Relaxed structures: In0.375Ga0.625As0.375Sb0.625/Al0.75Ga0.25Sb on GaSb(001)

Each layer is strained to the substrate's lattice, and an alloy is one quasirandom cell.

A superlattice of the two layers (Al19As10Ga20In9Sb38), relaxed in r2SCAN:
96
Lattice="8.6394 0 0 0 8.6394 0 0 0 36.8341" pbc="T T T"
Ga 4.23 0.04 0.701
Ga 4.311 4.267 0.74
In 0.08 0.003 0.794
Ga 0.003 4.279 0.789
As 2.189 4.227 2.105
As 6.445 4.234 2.107
As 2.3 0.079 2.228
Sb 6.336 0.067 2.276
Ga 2.225 2.197 3.561
In 2.28 6.431 3.627
Ga 6.42 2.315 3.664
In 6.335 6.311 3.749
Sb 0.032 2.22 5.052
Sb 4.286 2.289 5.247
Sb 0.024 6.454 5.232
As 4.264 6.323 5.369
In 8.638 0.069 6.81
In 4.316 8.548 6.785
In 0.114 4.285 6.928
Ga 4.209 4.389 6.899
As 2.262 4.348 8.446
Sb 6.388 4.339 8.438
Sb 2.156 8.623 8.546
Sb 6.484 8.607 8.552
Ga 2.211 2.308 9.855
Ga 6.438 2.192 9.958
Ga 2.115 6.338 9.97
Ga 6.566 6.428 10.075
Sb 0.036 2.285 11.355
As 0.051 6.326 11.415
Sb 4.287 2.202 11.471
Sb 4.301 6.452 11.523
In 0.121 8.555 12.861
Ga 4.203 0.036 12.959
Ga 0.016 4.376 12.977
Ga 4.322 4.3 13.062
As 2.245 0.069 14.44
Sb 6.407 0.068 14.396
As 2.164 4.269 14.365
As 6.492 4.283 14.358
Ga 2.176 2.197 15.77
Ga 6.497 2.289 15.827
In 2.262 6.461 15.893
In 6.381 6.387 15.963
Sb 0.028 2.19 17.352
Sb 4.321 2.21 17.351
Sb 0.021 6.478 17.544
As 4.303 6.455 17.571
Ga 4.3 4.376 18.93
Al 4.324 8.582 18.855
Al 0.003 0.056 18.964
Al 0.027 4.288 18.996
Sb 2.194 0.017 20.473
Sb 6.451 0.016 20.471
Sb 2.19 4.319 20.529
Sb 6.457 4.317 20.484
Al 6.447 2.163 22.042
Al 2.168 6.501 22.047
Al 6.471 6.488 22.029
Al 2.192 2.152 22.059
Sb 4.323 2.159 23.636
Sb 8.635 2.16 23.566
Sb 4.325 6.486 23.611
Sb 8.632 6.487 23.584
Al 8.633 0.01 25.135
Al 8.635 4.316 25.129
Ga 4.321 4.325 25.157
Ga 4.322 8.638 25.161
Sb 2.159 0.001 26.688
Sb 6.475 0.007 26.697
Sb 2.158 4.32 26.688
Sb 6.476 4.312 26.697
Al 2.157 2.16 28.244
Ga 6.468 2.157 28.245
Al 2.158 6.48 28.241
Al 6.471 6.481 28.242
Sb 4.322 2.15 29.799
Sb 8.623 2.153 29.795
Sb 4.316 6.485 29.796
Sb 8.632 6.483 29.789
Ga 4.324 4.319 31.312
Al 8.617 4.324 31.337
Al 4.316 8.633 31.374
Al 8.63 8.631 31.358
Sb 2.171 4.324 32.844
Sb 6.449 4.328 32.891
Sb 2.146 8.624 32.926
Sb 6.479 8.619 32.933
Al 2.154 2.192 34.416
Al 6.464 2.169 34.445
Al 2.169 6.435 34.462
Al 6.452 6.457 34.499
Sb 0.002 2.235 35.96
Sb 4.295 2.164 35.975
Sb 0.007 6.372 36.009
Sb 4.293 6.464 36.07
